Relaxed structures from a DFT study of the (-203) twin boundary in β-Ga2O3

They can include metastable forms and reference structures, such as a clean host or a free molecule. Learned potentials proposed many of the starting structures, and made any amorphous part.

One form of the boundary (64 Ga and 96 O atoms), relaxed in r2SCAN:
160
Lattice="3.0397 0 0 1.5198 17.9106 0 0.5815 5.0768 31.2692" pbc="T T T"
O 3.037 15.886 0.108
Ga 3.043 4.943 0.253
O 1.523 5.963 0.297
Ga 1.53 7.823 0.723
O 1.529 9.793 0.706
Ga 1.514 15.876 1.308
Ga 1.525 0.97 1.4
O 1.512 13.84 1.399
O 1.525 17.83 1.42
O 3.015 4.004 1.801
O 3.054 7.782 1.944
Ga 1.567 10.54 2.427
O 3.085 11.591 2.517
O 2.995 15.58 2.711
Ga 3.079 13.545 2.765
O 1.46 1.93 2.968
Ga 1.482 3.936 2.996
O 1.533 5.835 3.457
Ga 3.056 6.85 3.545
O 1.633 9.473 3.961
O 1.578 13.503 3.987
O 4.343 17.603 4.109
Ga 2.82 16.639 4.242
O 2.968 3.662 4.343
Ga 2.859 1.631 4.37
Ga 3.155 9.469 5.204
O 3.134 7.532 5.335
O 3.284 11.347 5.416
Ga 1.77 12.397 5.439
O 1.322 1.492 5.459
O 2.702 16.114 6.037
Ga 2.952 4.385 6.069
O 1.438 5.377 6.356
O 1.75 9.211 6.726
Ga 1.52 7.231 6.792
O 2.148 13.254 7.004
Ga 4.214 16.463 7.081
O 2.815 3.006 7.221
Ga 1.273 1.808 7.283
O 4.209 18.266 7.568
O 2.982 7.044 8.075
Ga 3.73 13.229 8.194
Ga 2.174 10.217 8.279
O 3.696 11.254 8.298
O 3.981 15.211 8.43
O 1.184 1.91 9.219
Ga 4.11 18.328 9.519
O 2.42 13.385 9.614
O 2.574 17.181 9.586
Ga 2.684 6.497 9.818
O 2.643 4.572 9.863
O 2.375 9.33 9.91
Ga 2.484 15.356 9.857
Ga 1.124 3.486 10.166
O 1.149 6.939 10.861
O 4.023 15.147 11.084
Ga 0.929 9.611 11.159
O 4.004 11.51 11.221
Ga 2.486 12.558 11.274
O 4.127 18.867 11.259
O 1.092 3.111 12.014
Ga 2.603 18.946 12.337
O 2.51 9.363 12.427
Ga 4.08 16.062 12.659
O 2.561 17.065 12.721
O 2.631 5.414 12.76
Ga 1.113 6.416 12.787
O 2.524 13.364 12.928
Ga 2.604 3.488 13.311
O 4.106 19.364 13.675
Ga 2.544 10.311 14.032
O 4.064 11.341 14.142
Ga 4.052 13.272 14.151
O 1.076 7.47 14.29
O 4.072 15.242 14.35
O 1.082 3.64 14.469
Ga 4.076 18.411 15.252
O 2.556 17.39 15.415
Ga 2.593 7.491 15.564
O 2.56 13.5 15.565
O 2.582 9.487 15.704
Ga 2.548 15.496 15.705
O 2.585 5.597 15.854
Ga 1.065 4.577 16.017
O 4.059 19.347 16.8
O 1.07 7.745 16.919
O 4.065 15.517 16.979
Ga 1.089 9.715 17.118
O 1.078 11.646 17.127
Ga 2.598 12.676 17.237
O 1.035 3.623 17.594
Ga 2.537 19.499 17.958
O 2.617 9.624 18.342
O 2.58 5.922 18.548
Ga 4.028 16.571 18.482
O 2.511 17.574 18.51
Ga 1.061 6.926 18.61
O 2.631 13.625 18.842
Ga 2.538 4.041 18.933
O 4.049 19.877 19.255
O 1.014 4.12 20.01
Ga 2.655 10.429 19.996
O 1.137 11.477 20.048
Ga 4.212 13.377 20.11
O 1.118 7.84 20.186
O 3.992 16.048 20.408
Ga 4.017 19.501 21.103
Ga 2.657 7.631 21.412
O 2.766 13.657 21.359
O 2.498 18.415 21.406
Ga 2.457 16.491 21.451
O 2.567 5.806 21.684
O 2.721 9.602 21.655
Ga 1.031 4.66 21.75
O 3.957 21.077 22.05
O 1.16 7.777 22.839
O 1.445 11.734 22.971
Ga 2.967 12.771 22.991
Ga 1.411 9.759 23.075
O 2.159 15.943 23.194
O 0.932 4.721 23.701
O 2.326 19.981 24.048
Ga 3.868 21.18 23.987
Ga 0.927 6.524 24.188
O 2.993 9.734 24.265
O 3.391 13.776 24.543
Ga 3.621 15.756 24.478
O 3.703 17.611 24.913
O 2.439 6.874 25.233
Ga 2.189 18.602 25.201
Ga 3.371 10.59 25.83
O 3.819 21.495 25.81
O 1.857 11.64 25.853
O 2.007 15.456 25.934
Ga 1.986 13.518 26.066
O 2.173 19.326 26.927
Ga 2.282 21.357 26.899
Ga 2.321 6.349 27.027
O 0.798 5.384 27.16
O 3.563 9.484 27.282
O 3.508 13.514 27.308
Ga 2.085 16.137 27.725
O 3.608 17.152 27.812
Ga 3.659 19.051 28.273
O 3.681 21.058 28.301
Ga 2.062 9.442 28.504
O 2.146 7.408 28.558
O 2.056 11.397 28.753
Ga 3.574 12.447 28.843
O 2.087 15.205 29.325
O 2.126 18.983 29.468
O 3.616 5.158 29.85
O 3.629 9.148 29.87
Ga 3.616 22.017 29.869
Ga 3.627 7.111 29.962
Ga 3.611 15.164 30.546
O 3.612 13.194 30.564
O 3.618 17.025 30.972
Ga 2.098 18.044 31.017
O 2.104 7.101 31.161

One form of the boundary (68 Ga and 102 O atoms), relaxed in r2SCAN:
170
Lattice="3.0397 0 0 1.5198 17.9106 0 0.1514 -4.0343 33.5754" pbc="T T T"
O 2.285 10.775 0.083
O 0.757 0.876 0.578
Ga 3.807 13.789 0.633
O 2.287 14.83 0.682
Ga 2.284 16.782 0.78
O 0.752 5.027 0.981
Ga 0.754 7.035 1.13
O 3.801 8.889 1.668
Ga 2.282 9.907 1.7
O 3.805 16.8 2.014
O 2.262 2.78 2.064
Ga 0.743 1.801 2.19
O 3.818 12.767 2.162
Ga 2.251 4.68 2.344
O 2.274 6.681 2.511
O 2.301 10.676 3.437
Ga 2.308 12.77 3.391
O 0.726 4.536 3.455
O 2.292 14.773 3.646
Ga 3.81 15.824 3.562
O 0.748 0.905 3.78
Ga 2.286 7.213 4.346
O 0.772 8.276 4.595
O 3.851 12.575 4.716
Ga 3.885 10.278 4.809
Ga 2.269 1.043 4.966
Ga 0.698 4.145 5.224
O 3.826 16.823 5.18
O 2.235 2.902 5.37
O 2.186 5.665 5.439
O 2.392 10.405 5.998
Ga 3.902 13.573 6.275
O 0.737 0.844 6.366
O 2.381 14.593 6.518
Ga 2.395 16.703 6.514
O 0.619 4.181 7.171
Ga 2.096 5.639 7.379
Ga 0.543 2.317 7.54
O 3.602 6.867 7.501
O 3.93 12.214 7.619
O 3.986 16.731 7.744
Ga 2.383 11.07 7.788
O 2.026 9.31 8.502
O 2.058 1.997 8.643
Ga 3.542 8.231 8.683
O 1.983 5.305 9.228
Ga 4.356 16.04 9.363
O 2.837 14.943 9.453
O 2.809 11.531 9.814
Ga 2.922 13.277 10.229
Ga 3.481 5.42 10.288
Ga 1.939 2.52 10.44
O 3.33 7.456 10.387
O 3.458 3.483 10.623
O 3.027 -0.718 10.798
O 1.399 13.432 11.275
Ga 3.08 10.582 11.401
O 1.565 9.581 11.452
O 1.704 5.702 11.769
Ga 1.668 7.672 11.786
Ga 1.53 -0.485 12.012
O 1.693 1.471 12.028
O 3.011 15.534 12.475
Ga 1.488 14.563 12.729
O 3.157 7.742 12.987
O 3.09 11.578 12.983
O 3.108 3.689 13.338
Ga 1.587 4.741 13.322
O 3.128 -0.212 13.446
Ga 3.101 1.784 13.521
Ga 1.575 11.619 14.19
O 1.575 13.639 14.304
Ga 3.118 8.709 14.519
O 1.597 9.737 14.52
O 1.583 1.782 14.741
O 1.592 5.741 14.859
Ga 3.137 -1.043 15.132
O 3.135 15.822 15.236
O 3.106 11.93 15.611
Ga 3.11 13.913 15.689
Ga 3.113 5.783 16.056
O 3.115 7.811 16.148
Ga 1.592 2.802 16.293
O 3.113 3.833 16.277
O 3.119 -0.089 16.692
O 1.592 13.965 16.883
O 1.598 10.044 17.299
Ga 3.119 11.074 17.282
O 1.596 6.065 17.428
Ga 1.598 8.093 17.52
Ga 1.601 -0.037 17.886
O 1.605 1.947 17.965
O 1.576 -1.946 18.34
Ga 1.574 14.919 18.443
O 3.119 8.135 18.716
O 3.128 12.094 18.835
O 3.114 4.139 19.056
Ga 1.593 5.167 19.056
O 3.136 0.237 19.272
Ga 3.136 2.257 19.385
Ga 1.61 12.093 20.054
O 1.583 14.089 20.129
O 1.603 10.188 20.238
Ga 3.124 9.135 20.253
O 1.621 2.298 20.592
O 1.554 6.134 20.588
Ga 3.223 -0.686 20.846
O 1.7 -1.657 21.1
O 3.018 12.406 21.548
Ga 3.181 14.361 21.563
Ga 3.043 6.204 21.79
O 3.007 8.174 21.807
O 3.146 4.295 22.124
Ga 1.631 3.294 22.174
O 3.312 0.444 22.301
O 1.684 14.594 22.777
O 1.253 10.393 22.953
Ga 2.772 11.356 23.136
O 1.381 6.42 23.189
Ga 1.789 0.599 23.347
Ga 1.229 8.456 23.287
O 1.902 2.345 23.761
O 1.874 -1.067 24.122
Ga 0.355 -2.163 24.213
O 2.728 8.571 24.347
Ga 1.169 5.645 24.893
O 2.653 11.88 24.932
O 2.685 4.567 25.074
O 0.725 -2.855 25.831
Ga 2.328 2.806 25.787
O 0.781 1.663 25.956
Ga 4.168 11.559 26.036
O 1.109 7.009 26.074
Ga 2.615 8.238 26.196
O 4.092 9.695 26.405
Ga 2.316 -2.827 27.062
O 2.33 -0.717 27.057
O 3.974 13.032 27.209
Ga 0.809 0.303 27.3
O 2.319 3.471 27.577
O 2.525 8.211 28.136
O 2.476 10.974 28.205
O 0.885 -2.947 28.395
Ga 4.013 9.731 28.352
Ga 2.442 12.833 28.609
Ga 0.826 3.598 28.767
O 0.86 1.301 28.859
O 3.939 5.6 28.98
Ga 2.425 6.663 29.229
O 3.963 12.971 29.795
O 2.419 -0.897 29.93
Ga 0.901 -1.948 30.013
O 2.41 3.2 30.138
O 3.985 9.341 30.12
Ga 2.403 1.106 30.184
O 2.437 7.195 31.064
Ga 2.46 9.196 31.231
O 0.893 1.11 31.413
Ga 3.968 12.076 31.385
O 2.449 11.097 31.511
O 0.906 -2.924 31.561
Ga 2.429 3.969 31.876
O 0.91 4.987 31.908
Ga 3.957 6.841 32.446
O 3.959 8.849 32.595
Ga 2.427 -2.905 32.796
O 2.424 -0.954 32.894
Ga 0.904 0.087 32.942
O 3.954 13 32.997
O 2.426 3.101 33.493

One form of the boundary (64 Ga and 96 O atoms), relaxed in r2SCAN:
160
Lattice="3.0397 0 0 1.5198 17.9106 0 0.1329 4.4041 31.6101" pbc="T T T"
Ga 3.067 4.847 0.238
O 3.047 15.924 0.151
O 1.546 5.904 0.277
O 1.531 9.81 0.628
Ga 1.547 7.791 0.77
Ga 1.517 0.99 1.413
O 1.512 13.911 1.447
Ga 1.527 15.922 1.365
O 1.517 17.853 1.455
O 3.013 3.935 1.801
O 3.074 7.724 1.944
Ga 1.64 10.778 2.172
O 3.155 11.739 2.456
O 2.959 15.606 2.838
Ga 3.115 13.647 2.866
O 1.433 1.908 3.004
Ga 1.461 3.864 3.016
O 1.559 5.753 3.417
Ga 3.084 6.742 3.52
O 1.734 9.611 3.607
O 1.623 13.419 4.093
O 4.265 17.59 4.21
O 2.85 3.652 4.412
Ga 2.745 16.638 4.443
Ga 2.704 1.612 4.481
Ga 3.251 9.472 4.651
O 3.364 7.721 5.077
O 3.342 11.139 5.419
O 1.163 1.52 5.545
Ga 1.823 12.241 5.506
Ga 2.624 4.413 6.128
O 2.649 16.082 6.226
O 1.1 5.493 6.341
Ga 0.74 7.263 7.065
O 2.18 12.876 7.149
O 2.566 3.049 7.307
O 2.231 8.41 7.254
Ga 1.028 1.812 7.392
Ga 4.177 16.38 7.352
O 4.025 18.286 7.603
O 3.775 10.763 8.386
Ga 3.762 12.846 8.372
O 3.901 14.877 8.495
Ga 2.254 9.747 8.615
O 0.728 6.621 8.855
O 0.935 1.829 9.344
O 2.369 16.938 9.325
Ga 3.916 18.233 9.526
O 2.33 12.974 9.719
Ga 2.361 15.093 9.88
Ga 2.272 6.51 10.042
O 2.341 4.475 10.188
O 2.301 8.773 10.19
Ga 0.827 3.406 10.387
O 3.878 14.961 11.074
O 3.86 10.971 11.286
O 3.896 18.488 11.306
O 0.807 6.887 11.411
Ga 2.342 12.019 11.359
Ga 0.804 8.984 11.526
O 0.83 2.792 12.189
Ga 2.371 18.669 12.409
Ga 3.883 15.787 12.703
O 2.333 9.003 12.76
O 2.363 16.775 12.765
O 2.344 12.942 12.949
O 2.344 5.065 13.121
Ga 0.824 6.091 13.124
Ga 2.35 3.156 13.536
O 3.873 19.035 13.747
Ga 3.864 12.922 14.191
Ga 2.341 9.968 14.333
O 3.861 11.002 14.341
O 3.871 14.892 14.343
O 0.829 3.237 14.721
O 0.824 7.122 14.653
Ga 3.866 18.112 15.354
O 2.346 17.079 15.454
O 2.349 13.163 15.6
Ga 2.348 15.171 15.725
Ga 2.344 7.143 15.885
O 2.344 9.152 16.011
O 2.347 5.236 16.156
Ga 0.827 4.203 16.257
O 3.863 19.078 16.889
O 3.868 15.192 16.957
O 0.822 7.423 17.267
O 0.831 11.313 17.269
Ga 2.352 12.347 17.277
Ga 0.828 9.393 17.419
O 0.82 3.28 17.864
Ga 2.342 19.159 18.074
Ga 3.869 16.224 18.487
O 2.349 17.25 18.489
O 2.349 9.373 18.661
O 2.329 5.539 18.845
Ga 0.81 6.528 18.907
O 2.36 13.312 18.85
Ga 2.321 3.645 19.201
O 3.862 19.522 19.421
Ga 3.888 13.331 20.084
O 3.885 15.428 20.199
O 0.796 3.827 20.304
Ga 2.351 10.296 20.252
O 0.832 11.343 20.324
O 0.815 7.354 20.537
Ga 3.865 18.908 21.223
O 2.391 13.542 21.42
O 2.351 17.84 21.423
Ga 2.42 15.805 21.568
Ga 2.331 7.222 21.731
O 2.362 9.341 21.891
Ga 0.777 4.082 22.084
O 2.324 5.377 22.285
O 3.757 20.486 22.266
O 3.964 15.694 22.755
Ga 2.439 12.568 22.995
O 0.791 7.438 23.115
Ga 0.931 9.469 23.238
O 0.918 11.551 23.224
O 0.668 4.028 24.007
Ga 3.665 20.503 24.218
Ga 0.515 5.935 24.258
O 2.127 19.266 24.303
O 2.462 13.905 24.356
O 2.513 9.439 24.461
Ga 3.952 15.052 24.545
O 3.593 16.822 25.269
O 2.044 6.232 25.384
Ga 2.068 17.901 25.482
Ga 2.87 10.074 26.104
O 3.529 20.795 26.065
O 1.351 11.176 26.191
O 1.328 14.593 26.533
Ga 1.442 12.843 26.959
Ga 1.988 20.703 27.129
Ga 1.948 5.677 27.167
O 1.843 18.663 27.198
O 0.427 4.725 27.4
O 3.069 8.896 27.517
O 2.959 12.704 28.003
Ga 1.609 15.573 28.09
O 3.133 16.562 28.193
Ga 3.231 18.451 28.594
O 3.259 20.407 28.606
Ga 1.578 8.668 28.744
O 1.733 6.709 28.772
O 1.537 10.576 29.154
Ga 3.053 11.536 29.439
O 1.618 14.59 29.666
O 1.68 18.38 29.809
O 3.175 4.462 30.155
Ga 3.165 6.392 30.245
O 3.181 8.403 30.164
Ga 3.175 21.325 30.197
Ga 3.146 14.523 30.84
O 3.161 12.505 30.982
O 3.147 16.41 31.333
Ga 1.626 17.468 31.373
O 1.645 6.391 31.459

One form of the boundary (68 Ga and 102 O atoms), relaxed in r2SCAN:
170
Lattice="3.0397 0 0 1.5198 17.9106 0 1.5198 -7.3053 34.4244" pbc="T T T"
Ga 3.04 4.051 0.212
O 3.04 2.052 0.305
O 3.04 5.982 0.527
Ga 1.52 7.02 0.575
O 3.04 9.915 0.981
O 3.04 13.806 0.991
Ga 1.52 16.727 1.346
O 1.52 -0.158 1.393
O 1.52 3.784 1.591
Ga 1.52 1.754 1.712
O 1.52 7.877 2.242
Ga 1.52 9.883 2.193
O 1.52 11.792 2.533
Ga 3.04 12.834 2.54
O 3.04 1.692 2.904
O 1.52 15.707 2.871
Ga 1.52 4.712 3.19
O 3.04 5.704 3.313
Ga 3.04 7.592 3.649
O 3.04 9.606 3.591
Ga 3.04 15.709 4.08
O 3.04 13.702 4.19
O 1.52 -0.326 4.445
Ga 3.04 0.72 4.495
O 1.52 3.606 4.639
O 1.52 7.471 4.842
Ga 3.04 10.474 5.26
O 1.52 11.455 5.403
O 4.56 15.526 5.487
Ga 1.52 13.429 5.611
Ga 3.04 3.338 5.692
O 3.04 1.592 6.092
Ga 1.52 8.026 6.593
O 3.04 9.126 6.571
O 3.04 13.382 6.73
O 3.04 4.664 6.902
Ga 3.04 -1.454 7.088
O 1.52 -0.479 7.538
O 1.52 6.871 7.987
Ga 1.52 4.918 8.088
O 4.56 15.1 8.321
Ga 3.04 14.028 8.489
Ga 1.52 0.975 8.716
O 1.52 2.817 8.736
O 3.04 5.017 9.406
O 3.04 12.627 9.594
O 3.04 0.775 9.819
Ga 1.52 7.411 9.76
O 3.04 8.498 9.804
Ga 3.04 3.28 10.094
Ga 4.56 12.673 10.845
O 4.56 14.574 10.909
O 4.56 10.728 10.955
Ga 3.04 9.778 11.166
O 1.52 3.057 11.27
O 1.52 6.792 11.472
O 1.52 -1.013 11.558
Ga 3.04 -0.045 11.635
Ga 3.04 14.922 12.073
O 3.04 12.81 12.205
Ga 3.04 6.855 12.661
O 3.04 8.86 12.788
Ga 1.52 3.938 12.901
O 3.04 4.942 12.874
O 3.04 1.002 13.162
O 4.56 15.068 13.345
Ga 3.04 12.017 13.843
O 4.56 10.977 13.891
O 1.52 7.103 14.058
Ga 4.56 9.095 14.194
Ga 1.52 1.034 14.419
O 1.52 3.035 14.521
O 1.52 -0.84 14.797
Ga 3.04 -1.893 14.871
O 3.04 13.043 15.347
O 3.04 9.092 15.41
O 3.04 5.231 15.706
Ga 1.52 6.266 15.725
O 3.04 1.328 15.825
Ga 3.04 3.31 15.938
O 3.04 -2.78 16.523
Ga 4.56 13.095 16.535
Ga 3.04 10.134 16.928
O 4.56 11.163 16.857
O 1.52 3.357 17.146
O 4.56 7.249 17.278
Ga 3.04 0.471 17.497
O 1.52 -0.558 17.568
Ga 1.52 -2.49 17.889
O 3.04 13.385 17.902
Ga 3.04 7.295 18.486
O 3.04 9.278 18.599
Ga 4.56 4.339 18.699
O 3.04 5.374 18.719
O 3.04 1.514 19.015
O 3.04 -2.437 19.077
O 4.56 11.445 19.627
Ga 3.04 12.498 19.553
O 4.56 7.571 19.903
Ga 4.56 9.572 20.005
Ga 1.52 1.51 20.231
O 4.56 3.502 20.366
O 1.52 -0.372 20.534
Ga 3.04 -1.412 20.582
O 1.52 -4.463 21.079
O 3.04 9.604 21.263
O 3.04 5.664 21.55
Ga 4.56 6.667 21.523
O 3.04 1.746 21.636
Ga 3.04 3.751 21.764
O 3.04 -2.204 22.219
Ga 3.04 -4.317 22.352
Ga 3.04 10.651 22.789
O 4.56 11.618 22.867
O 4.56 3.813 22.953
O 4.56 7.548 23.154
Ga 3.04 0.827 23.258
O 1.52 -3.969 23.515
O 1.52 -0.122 23.469
Ga 1.52 -2.068 23.58
Ga 3.04 7.326 24.331
O 3.04 2.107 24.62
O 3.04 9.83 24.606
Ga 4.56 3.195 24.665
O 3.04 -2.022 24.831
O 3.04 5.589 25.019
O 4.56 7.788 25.688
Ga 4.56 9.631 25.708
Ga 3.04 -3.423 25.935
O 1.52 -4.495 26.104
Ga 4.56 5.687 26.336
O 4.56 3.734 26.438
O 4.56 11.084 26.887
Ga 3.04 12.06 27.336
O 3.04 5.941 27.523
O 3.04 -2.777 27.694
Ga 4.56 2.579 27.831
O 3.04 1.479 27.853
O 3.04 9.013 28.332
Ga 3.04 7.267 28.733
Ga 4.56 -2.824 28.813
O 1.52 -4.921 28.938
O 4.56 -0.85 29.021
Ga 3.04 0.132 29.165
O 4.56 3.135 29.583
O 4.56 6.999 29.786
Ga 3.04 9.885 29.929
O 4.56 10.931 29.98
O 3.04 -3.097 30.234
Ga 3.04 -5.104 30.344
O 3.04 1 30.834
Ga 3.04 3.014 30.776
O 3.04 4.901 31.111
Ga 4.56 5.893 31.234
O 3.04 8.914 31.52
O 4.56 -5.102 31.553
Ga 3.04 -2.228 31.885
O 4.56 -1.187 31.892
Ga 4.56 0.722 32.231
O 4.56 2.728 32.182
Ga 4.56 8.851 32.713
O 4.56 6.821 32.833
O 4.56 10.763 33.031
Ga 4.56 -6.122 33.078
O 3.04 -3.201 33.434
O 3.04 0.69 33.444
Ga 4.56 3.585 33.85
O 3.04 4.623 33.897
O 3.04 8.553 34.12
Ga 3.04 6.554 34.213
